Relaxed structures from a DFT study of interstitial Li at the intrinsic stacking fault on (111) in ZnSe (F-43m)

They can include metastable forms and reference structures, such as a clean host or a free molecule. Learned potentials proposed many of the starting structures, and made any amorphous part.

A guest at one site (LiSe96Zn96, charge +1), relaxed in r2SCAN:
193
Lattice="12.0207 -6.9402 0 0 13.8803 0 0 0 26.1967" pbc="T T T"
Se 6.011 -3.468 2.433
Se 10.018 -3.472 2.433
Se 0.001 0.001 2.427
Se 4.006 0 2.432
Se 8.012 0.001 2.427
Se 2.003 3.47 2.432
Se 6.01 3.47 2.432
Se 10.015 3.468 2.433
Se 0.002 6.94 2.433
Se 4.006 6.938 2.427
Se 8.011 6.94 2.433
Se 2.002 10.412 2.433
Zn 8.013 -4.627 3.239
Zn 2.002 -1.154 3.239
Zn 6.011 -1.154 3.239
Zn 10.015 -1.156 3.231
Zn 0.002 2.311 3.239
Zn 4.006 2.313 3.234
Zn 8.011 2.311 3.239
Zn 2.006 5.783 3.239
Zn 6.007 5.783 3.239
Zn 10.019 5.785 3.231
Zn 0 9.254 3.239
Zn 4.006 9.251 3.231
Se 8.013 -4.627 5.702
Se 2.002 -1.151 5.705
Se 6.01 -1.151 5.705
Se 10.008 -1.152 5.692
Se 0.004 2.31 5.705
Se 4.006 2.313 5.701
Se 8.009 2.31 5.705
Se 2.008 5.781 5.705
Se 6.005 5.781 5.705
Se 10.026 5.788 5.692
Se 4.006 9.243 5.692
Se -0.001 9.254 5.702
Zn 10.016 -5.782 6.508
Zn 8.013 -2.315 6.508
Zn 12.012 -2.309 6.475
Zn 2.009 1.16 6.511
Zn 6.004 1.16 6.511
Zn 10.018 1.158 6.508
Zn 4.006 4.62 6.511
Zn 8.022 4.631 6.475
Zn 2.001 8.097 6.508
Zn 6.012 8.097 6.508
Zn 0 11.565 6.508
Zn 4.006 11.557 6.475
Se 11.958 -2.278 8.943
Se 8.075 4.662 8.943
Se 4.006 11.495 8.943
Se 10.03 -5.776 8.97
Se 8 -2.306 8.97
Se 2.025 1.169 8.998
Se 5.988 1.169 8.998
Se 10.003 1.165 8.97
Se 4.006 4.602 8.998
Se 2.003 8.081 8.97
Se 6.01 8.081 8.97
Se 0.013 11.575 8.97
Zn 4.007 -0.132 9.738
Zn 1.889 3.536 9.738
Zn 6.124 3.536 9.738
Zn 9.988 -3.472 9.799
Zn 0.001 0.001 9.806
Zn 8.012 0.001 9.806
Zn 12.008 0.026 9.799
Zn 10.046 3.468 9.799
Zn 4.006 6.938 9.806
Zn 8.026 6.966 9.799
Zn 1.987 10.386 9.799
Zn 6.026 10.386 9.799
Li 4.006 2.313 11.02
Se 4.006 0.003 12.246
Se 2.005 3.469 12.246
Se 6.007 3.468 12.246
Se 6.016 -3.468 12.255
Se 10.016 -3.477 12.255
Se 8.026 -0.008 12.261
Se 10.018 3.463 12.255
Se 0.005 6.944 12.255
Se 8.008 6.944 12.255
Se 12.007 6.933 12.261
Se 4.006 6.955 12.261
Se 1.996 10.413 12.255
Zn 8.018 -2.318 13.102
Zn 11.977 -2.289 13.104
Zn 1.961 1.132 13.125
Zn 6.052 1.132 13.125
Zn 10.023 1.155 13.102
Zn 12.015 4.622 13.102
Zn 4.006 4.676 13.125
Zn 8.056 4.651 13.104
Zn 2.001 8.103 13.102
Zn 6.012 8.103 13.102
Zn 10.01 8.095 13.102
Zn 4.006 11.518 13.104
Se 4.006 -2.311 15.543
Se 8.015 -2.314 15.548
Se 10.018 1.156 15.548
Se 0.001 4.626 15.543
Se 8.011 4.626 15.543
Se 12.019 4.626 15.548
Se 2.003 8.098 15.548
Se 6.01 8.098 15.548
Se 10.016 8.096 15.548
Se 2.001 1.156 15.555
Se 6.011 1.156 15.555
Se 4.006 4.629 15.555
Zn 6.012 -3.47 16.376
Zn 10.016 -3.472 16.376
Zn 4.006 -0.003 16.378
Zn 8.021 -0.004 16.38
Zn 2 3.471 16.378
Zn 6.012 3.471 16.378
Zn 10.018 3.468 16.376
Zn 0.001 6.942 16.376
Zn 4.006 6.949 16.38
Zn 8.012 6.942 16.376
Zn 12.013 6.936 16.38
Zn 2.001 10.411 16.376
Se 6.009 -3.47 18.818
Se 10.017 -3.47 18.818
Se -0.001 0 18.822
Se 4.006 -0.001 18.819
Se 8.013 0 18.822
Se 2.002 3.47 18.819
Se 6.011 3.47 18.819
Se 10.016 3.471 18.818
Se -0.001 6.939 18.818
Se 4.006 6.94 18.822
Se 8.013 6.939 18.818
Se 2.004 10.41 18.818
Zn 8.013 -4.627 19.639
Zn 12.019 -4.627 19.642
Zn 6.011 -1.158 19.642
Zn 10.017 -1.157 19.642
Zn 4.006 2.313 19.639
Zn 8.015 2.313 19.642
Zn 2.002 5.785 19.642
Zn 6.011 5.785 19.642
Zn 10.016 5.783 19.642
Zn 0 9.253 19.639
Zn 4.006 9.254 19.642
Zn 2.002 12.722 19.642
Se 8.013 -4.627 22.087
Se 2.003 -1.157 22.089
Se 6.01 -1.157 22.089
Se 10.017 -1.157 22.09
Se -0.001 2.313 22.089
Se 4.006 2.313 22.087
Se 8.013 2.314 22.089
Se 2.003 5.783 22.089
Se 6.01 5.783 22.089
Se 10.017 5.783 22.09
Se 0 9.253 22.087
Se 4.006 9.254 22.09
Zn 10.016 -5.783 22.905
Zn 4.006 -2.314 22.906
Zn 8.014 -2.314 22.905
Zn 2.003 1.157 22.904
Zn 6.01 1.157 22.904
Zn 10.018 1.157 22.905
Zn -0.001 4.627 22.906
Zn 4.006 4.626 22.904
Zn 8.013 4.627 22.906
Zn 2.003 8.097 22.905
Zn 6.01 8.097 22.905
Zn -0.001 11.566 22.905
Se 10.016 -5.784 25.358
Se 4.006 -2.313 25.359
Se 8.014 -2.314 25.358
Se 2.004 1.157 25.357
Se 6.009 1.157 25.357
Se 10.018 1.156 25.358
Se 0 4.627 25.359
Se 4.006 4.626 25.357
Se 8.013 4.627 25.359
Se 12.019 4.626 25.358
Se 2.003 8.098 25.358
Se 6.01 8.098 25.358
Zn 6.011 -3.469 26.171
Zn 10.017 -3.471 26.171
Zn 0 0 26.166
Zn 4.006 0 26.169
Zn 8.013 0 26.166
Zn 2.003 3.47 26.169
Zn 6.01 3.47 26.169
Zn 10.016 3.469 26.171
Zn 0.001 6.94 26.171
Zn 4.006 6.939 26.166
Zn 8.012 6.94 26.171
Zn 2.002 10.411 26.171

A guest at one site (LiSe96Zn96, charge +1), relaxed in r2SCAN:
193
Lattice="12.0207 -6.9402 0 0 13.8803 0 0 0 26.1967" pbc="T T T"
Se 6.009 -3.468 2.432
Se 10.019 -3.471 2.432
Se 4.006 0 2.434
Se 8.014 -0.001 2.436
Se 2.003 3.47 2.434
Se 6.009 3.47 2.434
Se 10.015 3.47 2.432
Se 0.001 6.938 2.432
Se 4.006 6.941 2.436
Se 8.012 6.938 2.432
Se 12.019 6.939 2.436
Se 2.003 10.412 2.432
Zn 8.013 -4.627 3.237
Zn 2.003 -1.156 3.246
Zn 6.01 -1.156 3.246
Zn 10.019 -1.158 3.245
Zn 0 2.313 3.246
Zn 4.006 2.313 3.247
Zn 8.012 2.313 3.246
Zn 2.004 5.783 3.246
Zn 6.009 5.783 3.246
Zn 10.014 5.782 3.245
Zn -0.001 9.253 3.237
Zn 4.006 9.256 3.245
Se 8.013 -4.627 5.693
Se 2.002 -1.156 5.705
Se 6.01 -1.156 5.705
Se 10.021 -1.16 5.703
Se 0 2.312 5.705
Se 4.006 2.313 5.707
Se 8.012 2.312 5.705
Se 2.004 5.783 5.705
Se 6.009 5.783 5.705
Se 10.012 5.781 5.703
Se -0.001 9.253 5.693
Se 4.006 9.259 5.703
Zn 4.006 -2.309 6.516
Zn 8.016 -2.316 6.502
Zn 2.003 1.157 6.513
Zn 6.01 1.157 6.513
Zn 10.02 1.156 6.502
Zn 0.003 4.625 6.516
Zn 4.006 4.627 6.512
Zn 8.01 4.625 6.516
Zn 12.018 4.624 6.502
Zn 2.002 8.1 6.502
Zn 6.011 8.1 6.502
Zn 10.013 8.096 6.502
Se 4.006 -2.306 8.981
Se 8.017 -2.321 8.963
Se 2.001 1.156 8.981
Se 6.011 1.156 8.981
Se 10.026 1.157 8.963
Se 0.006 4.623 8.981
Se 4.006 4.628 8.981
Se 8.006 4.623 8.981
Se 12.016 4.619 8.963
Se 1.998 8.104 8.963
Se 6.014 8.104 8.963
Se 10.008 8.097 8.963
Zn 6.012 -3.466 9.784
Zn 10.019 -3.474 9.784
Zn 4.006 0.005 9.79
Zn 8.026 -0.008 9.751
Zn 2.008 3.467 9.79
Zn 6.005 3.467 9.79
Zn 10.014 3.466 9.784
Zn 0.004 6.939 9.784
Zn 8.009 6.939 9.784
Zn 12.007 6.933 9.751
Zn 4.006 6.955 9.751
Zn 2.001 10.414 9.784
Se 8.077 -0.037 12.225
Se 11.956 6.903 12.225
Se 4.006 7.014 12.225
Se 6.011 -3.453 12.251
Se 10.031 -3.48 12.251
Se 4.006 0.026 12.283
Se 2.025 3.457 12.283
Se 5.987 3.457 12.283
Se 10.002 3.461 12.251
Se 0.015 6.932 12.251
Se 7.998 6.932 12.251
Se 2.002 10.427 12.251
Zn 1.886 1.089 13.023
Zn 6.127 1.089 13.023
Zn 4.006 4.762 13.023
Zn 4.006 -2.312 13.09
Zn 8.027 -2.341 13.083
Zn 10.047 1.158 13.083
Zn 0.001 4.626 13.09
Zn 8.012 4.626 13.09
Zn 12.006 4.6 13.083
Zn 1.986 8.122 13.083
Zn 6.026 8.122 13.083
Zn 9.986 8.098 13.083
Li 4.006 2.313 14.292
Se 10.016 -5.777 15.539
Se 8.008 -2.318 15.539
Se 12.007 -2.306 15.545
Se 2.005 1.158 15.529
Se 6.007 1.158 15.529
Se 10.018 1.163 15.539
Se 4.006 4.624 15.529
Se 8.026 4.634 15.544
Se 1.997 8.094 15.539
Se 6.016 8.094 15.539
Se 0.005 11.563 15.539
Se 4.006 11.552 15.544
Zn 10.01 -3.469 16.38
Zn 4.006 -0.048 16.402
Zn 8.055 -0.024 16.382
Zn 12.016 0.005 16.38
Zn 1.961 3.494 16.402
Zn 6.052 3.494 16.402
Zn 10.024 3.471 16.38
Zn 8.018 6.945 16.38
Zn 11.978 6.916 16.382
Zn 4.006 6.989 16.382
Zn 2.001 10.404 16.38
Zn 6.012 10.404 16.38
Se 10.013 -3.468 18.821
Se 0.005 0.003 18.816
Se 4.006 -0.001 18.828
Se 8.007 0.003 18.816
Se 12.017 0.002 18.821
Se 2.002 3.47 18.828
Se 6.01 3.47 18.828
Se 10.02 3.472 18.821
Se 4.006 6.933 18.816
Se 8.017 6.942 18.821
Se 2.003 10.406 18.821
Se 6.01 10.406 18.821
Zn 12.012 -4.625 19.648
Zn 6.012 -1.165 19.648
Zn 10.014 -1.155 19.646
Zn 8.021 2.315 19.648
Zn 1.997 5.789 19.648
Zn 6.016 5.789 19.648
Zn 10.019 5.785 19.646
Zn 4.006 9.251 19.646
Zn 2.001 12.715 19.648
Zn 8.013 -4.627 19.65
Zn 4.006 2.313 19.651
Zn -0.001 9.253 19.65
Se 8.013 -4.627 22.094
Se 2.002 -1.157 22.091
Se 6.01 -1.157 22.091
Se 10.015 -1.156 22.09
Se -0.001 2.313 22.091
Se 4.006 2.313 22.092
Se 8.013 2.313 22.091
Se 2.003 5.784 22.091
Se 6.01 5.784 22.091
Se 10.018 5.784 22.09
Se -0.001 9.253 22.094
Se 4.006 9.251 22.09
Zn 10.016 -5.784 22.914
Zn 8.013 -2.314 22.914
Zn 12.019 -2.313 22.91
Zn 2.002 1.156 22.913
Zn 6.011 1.156 22.913
Zn 10.017 1.156 22.914
Zn 4.006 4.628 22.913
Zn 8.015 4.627 22.91
Zn 2.003 8.097 22.914
Zn 6.01 8.097 22.914
Zn -0.001 11.567 22.914
Zn 4.006 11.565 22.91
Se 10.017 -5.784 25.361
Se 4.006 -2.313 25.358
Se 8.014 -2.313 25.361
Se 2.002 1.156 25.361
Se 6.01 1.156 25.361
Se 10.016 1.156 25.361
Se 0 4.626 25.358
Se 4.006 4.627 25.361
Se 8.013 4.626 25.358
Se 2.003 8.097 25.361
Se 6.009 8.097 25.361
Se -0.001 11.567 25.361
Zn 6.009 -3.469 26.176
Zn 10.018 -3.47 26.176
Zn -0.001 0 26.179
Zn 4.006 0 26.177
Zn 8.013 0 26.179
Zn 2.003 3.47 26.177
Zn 6.01 3.47 26.177
Zn 10.016 3.47 26.176
Zn 0 6.939 26.176
Zn 4.006 6.94 26.179
Zn 8.013 6.939 26.176
Zn 2.003 10.411 26.176

A guest at one site (LiSe96Zn96, charge +1), relaxed in r2SCAN:
193
Lattice="12.0207 -6.9402 0 0 13.8803 0 0 0 26.1967" pbc="T T T"
Se 6.015 -3.473 2.44
Se 10.026 -3.476 2.442
Se 0.004 0.002 2.442
Se 4.012 0.002 2.442
Se 8.007 0.003 2.429
Se 2.008 3.467 2.433
Se 6.011 3.464 2.442
Se 10.022 3.467 2.44
Se 0.009 6.935 2.442
Se 4.007 6.935 2.442
Se 8.03 6.944 2.429
Se 2.008 10.394 2.429
Zn 8.017 -4.628 3.248
Zn 6.014 -1.162 3.248
Zn 10.012 -1.154 3.207
Zn 0.013 2.315 3.243
Zn 4.004 2.315 3.244
Zn 8.02 2.313 3.248
Zn 2.008 5.772 3.243
Zn 6.025 5.786 3.207
Zn 10.023 5.778 3.248
Zn 0.002 9.251 3.248
Zn 4.014 9.251 3.248
Zn 2.008 12.709 3.207
Se 8.036 -4.618 5.71
Se 5.997 -1.151 5.71
Se 9.942 -1.114 5.676
Se 0.031 2.325 5.732
Se 3.986 2.325 5.732
Se 8.002 2.322 5.71
Se 2.008 5.751 5.732
Se 6.095 5.826 5.677
Se 10.04 5.79 5.71
Se 0.003 9.23 5.71
Se 4.013 9.23 5.71
Se 2.008 12.629 5.677
Zn 10.022 -5.786 6.547
Zn 7.981 -2.318 6.543
Zn 11.879 -2.232 6.473
Zn 2.008 0.985 6.474
Zn 6.015 1.154 6.547
Zn 10.005 1.187 6.543
Zn 8.056 4.622 6.543
Zn 12.005 4.592 6.543
Zn 4.158 4.708 6.474
Zn 2.008 8.094 6.547
Zn 6.032 8.127 6.543
Zn 4.032 11.532 6.543
Li 2.007 3.468 7.358
Se 4.01 -2.314 8.989
Se 8.022 -2.317 8.989
Se 2.008 1.18 8.967
Se 6.019 1.151 8.99
Se 10.024 1.151 8.989
Se 0.028 4.611 8.967
Se 3.989 4.611 8.967
Se 8.016 4.624 8.989
Se 2.008 8.098 8.99
Se 6.013 8.091 8.989
Se 10.018 8.092 8.99
Se 0.006 11.567 8.989
Zn 6.015 -3.473 9.825
Zn 10.016 -3.483 9.817
Zn 4.023 -0.003 9.817
Zn 8.024 -0.006 9.825
Zn 6.021 3.457 9.817
Zn 10.022 3.467 9.825
Zn 0.01 6.947 9.817
Zn 4.006 6.947 9.817
Zn 8.013 6.934 9.825
Zn 12.014 6.937 9.817
Zn 2.008 10.414 9.825
Zn 2.009 3.467 9.994
Se 6.015 -3.473 12.272
Se 10.023 -3.472 12.265
Se 0.007 -0.003 12.265
Se 4.01 -0.003 12.265
Se 8.017 -0.002 12.273
Se 6.014 3.469 12.265
Se 10.022 3.467 12.272
Se 0.004 6.935 12.265
Se 4.013 6.935 12.265
Se 8.02 6.938 12.273
Se 2.008 10.405 12.273
Se 2.008 3.467 12.367
Zn 10.024 -5.786 13.104
Zn 8.016 -2.316 13.103
Zn 11.995 -2.299 13.13
Zn 2.008 1.118 13.13
Zn 6.014 1.154 13.104
Zn 10.02 1.155 13.103
Zn 4.043 4.642 13.13
Zn 8.021 4.625 13.103
Zn 2.008 8.092 13.104
Zn 6.017 8.095 13.103
Zn 0.005 11.561 13.103
Zn 4.012 11.561 13.103
Se 10.023 -5.786 15.554
Se 4.012 -2.316 15.553
Se 8.019 -2.317 15.553
Se 2.008 1.148 15.571
Se 6.014 1.154 15.554
Se 10.022 1.154 15.553
Se 0 4.626 15.571
Se 4.016 4.626 15.571
Se 8.018 4.623 15.553
Se 2.008 8.093 15.554
Se 6.015 8.094 15.553
Se 0.004 11.564 15.553
Zn 6.015 -3.473 16.376
Zn 10.016 -3.476 16.384
Zn 4.017 -0.007 16.384
Zn 8.019 -0.003 16.376
Zn 2.008 3.467 16.382
Zn 6.021 3.464 16.384
Zn 10.022 3.467 16.376
Zn 0.004 6.943 16.385
Zn 4.013 6.943 16.384
Zn 8.018 6.937 16.376
Zn 2.008 10.408 16.376
Zn 0 13.873 16.384
Se 6.015 -3.473 18.825
Se 10.02 -3.474 18.831
Se 4.013 -0.004 18.831
Se 8.019 -0.003 18.825
Se 2.008 3.467 18.828
Se 6.017 3.466 18.831
Se 10.022 3.467 18.825
Se 0.004 6.939 18.831
Se 4.012 6.939 18.831
Se 8.018 6.937 18.825
Se 2.008 10.407 18.825
Se 0.003 13.876 18.831
Zn 6.017 -1.161 19.644
Zn 10.021 -1.159 19.643
Zn 0.004 2.31 19.643
Zn 4.012 2.31 19.643
Zn 8.021 2.309 19.644
Zn 2.008 5.781 19.643
Zn 6.016 5.781 19.643
Zn 10.02 5.779 19.644
Zn 8.016 9.249 19.644
Zn 0.005 9.253 19.644
Zn 4.012 9.253 19.644
Zn 2.008 12.719 19.643
Se 2.008 -1.16 22.097
Se 6.017 -1.161 22.097
Se 10.021 -1.159 22.097
Se 0.005 2.311 22.096
Se 4.011 2.311 22.096
Se 8.02 2.309 22.097
Se 2.008 5.78 22.096
Se 6.015 5.781 22.097
Se 10.02 5.779 22.097
Se 8.017 9.25 22.097
Se 0.005 9.252 22.097
Se 4.012 9.252 22.097
Zn 10.022 -5.786 22.903
Zn 4.012 -2.315 22.909
Zn 8.019 -2.318 22.909
Zn 2.008 1.153 22.906
Zn 6.015 1.154 22.903
Zn 10.024 1.154 22.909
Zn 0.004 4.624 22.906
Zn 4.012 4.624 22.906
Zn 8.018 4.622 22.909
Zn 2.008 8.094 22.903
Zn 6.013 8.094 22.909
Zn 0.004 11.565 22.909
Se 10.024 -5.785 25.361
Se 4.012 -2.314 25.368
Se 8.02 -2.318 25.368
Se 2.008 1.153 25.365
Se 6.013 1.155 25.361
Se 10.024 1.153 25.368
Se 0.004 4.624 25.365
Se 4.012 4.624 25.365
Se 8.017 4.622 25.368
Se 2.008 8.092 25.361
Se 6.013 8.094 25.368
Se 0.004 11.566 25.368
Zn 6.015 -3.473 26.174
Zn 10.024 -3.475 26.173
Zn 0.004 0 26.173
Zn 4.013 0 26.173
Zn 8.016 -0.001 26.165
Zn 2.008 3.467 26.162
Zn 6.013 3.465 26.173
Zn 10.022 3.467 26.174
Zn 0.008 6.937 26.173
Zn 4.009 6.937 26.173
Zn 8.021 6.939 26.165
Zn 2.008 10.404 26.165

A guest at one site (LiSe96Zn96, charge +1), relaxed in r2SCAN:
193
Lattice="12.0207 -6.9402 0 0 13.8803 0 0 0 26.1967" pbc="T T T"
Se 6.01 -3.47 2.435
Se 10.016 -3.471 2.435
Se 4.006 0 2.44
Se 8.015 -0.002 2.442
Se 2.002 3.47 2.44
Se 6.01 3.47 2.44
Se 10.016 3.469 2.435
Se 0 6.94 2.435
Se 4.006 6.943 2.442
Se 8.012 6.94 2.435
Se 12.017 6.939 2.442
Se 2.002 10.411 2.435
Zn 8.013 -4.627 3.252
Zn 12.019 -4.627 3.253
Zn 6.01 -1.157 3.253
Zn 10.02 -1.159 3.253
Zn 4.006 2.313 3.255
Zn 8.014 2.313 3.253
Zn 2.002 5.784 3.253
Zn 6.01 5.784 3.253
Zn 10.013 5.782 3.253
Zn -0.001 9.254 3.252
Zn 4.006 9.257 3.253
Zn 2.002 12.723 3.253
Se 8.013 -4.627 5.706
Se 2.003 -1.156 5.707
Se 6.009 -1.156 5.707
Se 10.019 -1.158 5.706
Se 0 2.313 5.707
Se 4.006 2.313 5.709
Se 8.012 2.313 5.707
Se 2.003 5.783 5.707
Se 6.009 5.783 5.707
Se 10.014 5.782 5.706
Se -0.001 9.254 5.706
Se 4.006 9.256 5.706
Zn 10.017 -5.784 6.515
Zn 4.006 -2.312 6.518
Zn 8.014 -2.312 6.515
Zn 2.002 1.157 6.518
Zn 6.01 1.157 6.518
Zn 10.016 1.156 6.515
Zn 0.001 4.626 6.518
Zn 4.006 4.627 6.518
Zn 8.012 4.626 6.518
Zn 12.019 4.628 6.515
Zn 2.004 8.097 6.515
Zn 6.008 8.097 6.515
Se 10.02 -5.784 8.973
Se 4.006 -2.313 8.977
Se 8.012 -2.31 8.973
Se 2.004 1.157 8.979
Se 6.009 1.157 8.979
Se 10.013 1.156 8.973
Se 0 4.627 8.977
Se 4.006 4.626 8.979
Se 8.013 4.627 8.977
Se 2.005 8.094 8.973
Se 6.007 8.094 8.973
Se 0 11.571 8.973
Zn 10.013 -3.471 9.779
Zn 0.002 0.001 9.793
Zn 4.006 0 9.788
Zn 8.011 0.001 9.793
Zn 12.019 0.003 9.779
Zn 2.003 3.47 9.788
Zn 6.01 3.47 9.788
Zn 10.02 3.47 9.779
Zn 4.006 6.938 9.793
Zn 8.014 6.944 9.779
Zn 2 10.407 9.779
Zn 6.012 10.407 9.779
Se 10.006 -3.471 12.246
Se 12.015 0.009 12.246
Se 10.027 3.469 12.246
Se 8.018 6.949 12.246
Se 1.997 10.402 12.246
Se 6.015 10.402 12.246
Se 0.005 0.004 12.265
Se 4.006 -0.003 12.263
Se 8.007 0.004 12.265
Se 2 3.472 12.263
Se 6.012 3.472 12.263
Se 4.006 6.933 12.265
Zn 12.005 -2.305 13.031
Zn 8.028 4.635 13.031
Zn 4.006 11.55 13.031
Zn 10.019 -5.779 13.071
Zn 8.008 -2.313 13.07
Zn 2.008 1.16 13.07
Zn 6.004 1.16 13.07
Zn 10.014 1.161 13.07
Zn 4.006 4.62 13.07
Zn 2 8.092 13.07
Zn 6.012 8.092 13.07
Zn 0.004 11.567 13.07
Se 10.033 -5.771 15.537
Se 7.994 -2.305 15.537
Se 11.938 -2.266 15.506
Se 10 1.169 15.537
Se 8.094 4.674 15.506
Se 2 8.076 15.537
Se 6.012 8.076 15.537
Se 4.006 11.473 15.506
Se 0.019 11.575 15.537
Se 2.029 1.172 15.563
Se 5.984 1.172 15.563
Se 4.006 4.597 15.563
Zn 4.006 -0.171 16.304
Zn 1.854 3.556 16.304
Zn 6.158 3.556 16.304
Zn 12.019 -6.941 16.375
Zn 9.978 -3.472 16.374
Zn 8.014 0 16.375
Zn 12.002 0.034 16.374
Zn 10.055 3.468 16.374
Zn 4.006 6.941 16.375
Zn 8.031 6.974 16.374
Zn 1.982 10.378 16.374
Zn 6.03 10.378 16.374
Li 4.006 2.313 17.18
Se 6.008 -3.467 18.819
Se 10.02 -3.471 18.819
Se 4.006 0.025 18.797
Se 8.018 -0.003 18.818
Se 2.025 3.457 18.797
Se 5.987 3.457 18.797
Se 10.013 3.469 18.819
Se 0.001 6.938 18.819
Se 4.006 6.946 18.818
Se 8.011 6.938 18.819
Se 12.014 6.937 18.818
Se 2.003 10.413 18.819
Zn 8.013 -4.627 19.65
Zn 12.014 -4.639 19.641
Zn 6.023 -1.156 19.641
Zn 8.019 2.301 19.641
Zn 2.01 5.794 19.641
Zn 6.002 5.794 19.641
Zn -0.001 9.253 19.65
Zn 1.989 12.724 19.641
Zn 10.023 -1.161 19.65
Zn 10.01 5.78 19.65
Zn 4.006 9.261 19.65
Zn 4.006 2.313 19.817
Se 8.013 -4.627 22.092
Se 2.006 -1.157 22.085
Se 6.006 -1.157 22.085
Se 10.015 -1.156 22.093
Se 0.001 2.317 22.085
Se 8.011 2.317 22.085
Se 2 5.78 22.085
Se 6.012 5.78 22.085
Se 10.018 5.784 22.093
Se -0.001 9.253 22.092
Se 4.006 9.252 22.093
Se 4.006 2.313 22.188
Zn 10.016 -5.783 22.915
Zn 8.012 -2.314 22.915
Zn 12.017 -2.312 22.919
Zn 1.971 1.138 22.941
Zn 6.041 1.138 22.941
Zn 10.017 1.157 22.915
Zn 8.016 4.629 22.919
Zn 4.006 4.663 22.941
Zn 2.002 8.097 22.915
Zn 6.01 8.097 22.915
Zn 0 11.566 22.915
Zn 4.006 11.563 22.919
Se 10.017 -5.783 25.361
Se 4.006 -2.314 25.363
Se 8.012 -2.313 25.361
Se 12.019 -2.313 25.363
Se 1.998 1.154 25.378
Se 6.014 1.154 25.378
Se 10.016 1.157 25.361
Se 4.006 4.632 25.378
Se 8.013 4.627 25.363
Se 2.003 8.096 25.361
Se 6.009 8.096 25.361
Se 0 11.567 25.361
Zn 6.011 -3.471 26.183
Zn 10.015 -3.471 26.183
Zn 4.006 -0.004 26.189
Zn 8.02 -0.004 26.192
Zn 1.999 3.472 26.189
Zn 6.013 3.472 26.189
Zn 10.018 3.469 26.183
Zn -0.001 6.941 26.183
Zn 4.006 6.948 26.192
Zn 8.013 6.941 26.183
Zn 12.013 6.936 26.192
Zn 2.001 10.409 26.183
